Relaxed point defects in ScHf4N4 (I4/m)

Each is one defect in a periodic cell, named by the atoms that it adds and removes. Nearby atoms may have rearranged, and its site needn't be the most stable one. Unless it was free, the lattice is the bulk crystal's, which may come from another functional.

Fe in place of one Sc atom (FeHf32N32Sc7, net moment 2 μB), relaxed in PBEsol:
72
Lattice="-7.1361 7.1361 0 7.1361 0 8.955 14.2722 14.2722 17.91" pbc="T T T"
Fe 0 0 0
N -1.418 4.262 2.237
Hf -4.951 7.911 2.222
Hf 1.349 2.782 4.483
N 0.71 4.983 4.469
N -2.153 6.426 4.469
Hf -2.782 8.485 4.472
N 4.294 1.406 6.722
Sc 3.568 3.568 6.711
Hf 0.775 4.951 6.733
N 2.842 5.73 6.722
Hf 2.186 7.911 6.733
Hf -0.775 9.322 6.733
N -1.418 11.398 6.718
N 6.409 2.16 8.955
Hf 5.776 4.365 8.955
Hf 2.751 5.808 8.955
N 4.976 6.426 8.955
Sc 7.136 7.136 8.955
N 2.16 7.864 8.955
Hf 4.365 8.496 8.955
Hf 1.328 9.888 8.955
N 0.71 12.112 8.955
N 8.542 2.842 11.188
Hf 7.921 4.913 11.184
Hf 4.913 6.351 11.184
N 4.262 8.554 11.192
Hf 6.351 9.359 11.184
Sc 3.568 10.704 11.199
N 5.73 11.43 11.188
N 2.874 12.854 11.192
Hf 2.223 15.057 11.184
Hf 9.918 5.787 13.427
Sc 7.136 7.136 13.395
N 9.289 7.846 13.424
N 6.426 9.289 13.424
Hf 8.485 9.918 13.427
Hf 5.787 11.491 13.438
N 7.846 12.12 13.441
N 4.983 13.563 13.441
Hf 4.355 15.621 13.438
Sc 7.136 14.272 13.47
Hf 12.049 6.351 15.681
N 11.398 8.554 15.673
N 8.542 9.978 15.677
Sc 10.704 10.704 15.666
Hf 7.921 12.049 15.681
N 10.01 12.854 15.673
Hf 9.359 15.057 15.681
Hf 6.351 16.495 15.681
N 5.73 18.566 15.677
N 13.562 9.296 17.91
Hf 12.944 11.521 17.91
Hf 9.907 12.912 17.91
N 12.112 13.545 17.91
N 9.296 14.982 17.91
Hf 11.521 15.6 17.91
Hf 8.496 17.043 17.91
N 7.864 19.248 17.91
N 15.691 10.01 20.147
Hf 15.047 12.087 20.132
Hf 12.087 13.497 20.132
N 11.43 15.678 20.143
Hf 13.497 16.458 20.132
N 9.978 20.002 20.143
Sc 10.704 17.84 20.154
Hf 17.054 12.923 22.393
N 16.425 14.982 22.396
N 13.563 16.425 22.396
Hf 12.923 18.627 22.382
Hf 19.223 13.497 24.643
N 15.691 17.147 24.628

Fe in place of one Hf atom (FeHf31N32Sc8, net moment 2.9 μB), relaxed in PBEsol:
72
Lattice="-7.1361 7.1361 0 7.1361 0 8.955 14.2722 14.2722 17.91" pbc="T T T"
N -1.402 4.274 2.23
Hf -4.931 7.94 2.217
Hf 1.352 2.779 4.497
N 0.714 4.978 4.469
N -2.154 6.426 4.478
Hf -2.785 8.486 4.478
N 4.295 1.417 6.722
Sc 3.577 3.568 6.723
Hf 0.787 4.924 6.72
N 2.856 5.729 6.723
Hf 2.205 7.94 6.738
Hf -0.758 9.353 6.745
N -1.402 11.41 6.725
N 6.405 2.16 8.955
Hf 5.831 4.342 8.955
Hf 2.797 5.765 8.955
N 4.989 6.432 8.955
Sc 0.024 7.171 8.955
N 2.172 7.839 8.955
Hf 4.329 8.5 8.955
Fe 1.31 9.831 8.955
N 0.721 12.158 8.955
N 8.563 2.866 11.208
Hf 7.924 4.899 11.173
Hf 4.918 6.351 11.187
N 4.262 8.559 11.187
Hf 6.34 9.355 11.192
Sc 3.54 10.695 11.154
N 5.713 11.416 11.195
N 2.853 12.848 11.186
Hf 2.22 15.059 11.193
Hf 9.915 5.785 13.435
Sc 7.135 7.136 13.426
N 9.288 7.851 13.44
N 6.43 9.289 13.437
Hf 8.489 9.915 13.413
Hf 5.784 11.485 13.438
N 7.85 12.114 13.441
N 4.982 13.562 13.432
Sc 7.135 14.272 13.439
Hf 4.351 15.622 13.432
Hf 12.054 6.351 15.678
N 11.398 8.559 15.678
N 8.563 10.002 15.657
Sc 10.676 10.695 15.711
Hf 7.924 12.035 15.692
N 9.989 12.848 15.679
Hf 9.356 15.059 15.672
Hf 6.34 16.491 15.673
N 5.713 18.552 15.67
Sc 14.264 7.167 17.91
N 13.564 9.295 17.91
Hf 12.916 11.492 17.91
Hf 9.902 12.906 17.91
N 12.126 13.569 17.91
N 9.287 14.973 17.91
Hf 11.479 15.613 17.91
Hf 8.493 17.059 17.91
N 7.852 19.268 17.91
N 15.684 9.996 20.145
Hf 15.059 12.06 20.145
Hf 12.053 13.484 20.145
N 11.431 15.69 20.143
Hf 13.514 16.489 20.12
Sc 10.713 17.84 20.142
N 9.992 20.001 20.142
Hf 17.051 12.921 22.385
N 16.424 14.987 22.38
N 13.566 16.425 22.383
Hf 12.92 18.621 22.382
Hf 19.189 13.484 24.63
N 15.684 17.132 24.63

Fe in place of one N atom (FeHf32N31Sc8), relaxed in PBEsol:
72
Lattice="-7.1361 7.1361 0 7.1361 0 8.955 14.2722 14.2722 17.91" pbc="T T T"
Hf -4.91 7.909 2.239
N -1.448 4.261 2.283
Hf 1.358 2.768 4.491
N 0.718 4.973 4.528
N -2.147 6.426 4.475
Sc 0.004 7.136 4.488
Hf -2.783 8.485 4.471
N 4.282 1.416 6.711
Sc 3.565 3.56 6.692
Hf 0.79 4.911 6.735
N 2.868 5.718 6.718
Hf 2.226 7.909 6.718
Hf -0.779 9.348 6.71
N -1.448 11.397 6.675
N 6.418 2.109 8.956
Hf 5.659 4.293 8.956
Hf 2.774 5.775 8.956
N 4.934 6.438 8.956
Sc 0.013 7.127 8.956
N 2.15 7.833 8.956
Hf 4.331 8.501 8.956
Hf 1.347 9.884 8.956
Fe 0.7 12.235 8.956
N 8.558 2.832 11.227
Hf 4.944 6.338 11.184
N 4.283 8.551 11.196
Hf 6.353 9.357 11.192
Sc 3.559 10.717 11.179
N 5.723 11.424 11.191
N 2.884 12.869 11.227
Hf 2.22 15.052 11.192
Hf 7.932 4.919 11.288
Hf 9.937 5.787 13.447
N 9.297 7.841 13.439
N 6.425 9.283 13.426
Hf 8.494 9.905 13.422
Hf 5.785 11.485 13.421
N 7.854 12.11 13.385
N 4.99 13.562 13.437
Hf 4.353 15.621 13.441
N 8.558 9.968 15.641
Hf 7.932 12.055 15.579
N 10.02 12.869 15.64
Hf 12.08 6.338 15.684
N 11.419 8.551 15.671
Sc 10.695 10.717 15.688
Hf 9.356 15.052 15.676
Hf 6.352 16.493 15.675
N 5.723 18.56 15.676
Sc 14.24 7.252 17.911
N 13.54 9.337 17.911
Hf 12.922 11.493 17.911
Hf 10.033 12.97 17.911
N 12.163 13.594 17.911
N 9.337 15.043 17.911
Hf 11.508 15.639 17.911
Hf 8.503 17.078 17.911
N 7.847 19.266 17.911
N 15.688 9.993 20.143
Hf 15.062 12.047 20.133
N 10.004 19.991 20.149
Hf 12.077 13.494 20.16
N 11.418 15.688 20.157
Hf 13.493 16.484 20.157
Sc 10.701 17.832 20.176
Hf 17.073 12.923 22.375
Sc 14.277 14.272 22.379
N 16.434 14.977 22.384
N 13.561 16.419 22.397
Hf 12.921 18.621 22.401
Hf 19.213 13.494 24.617
N 15.688 17.129 24.635
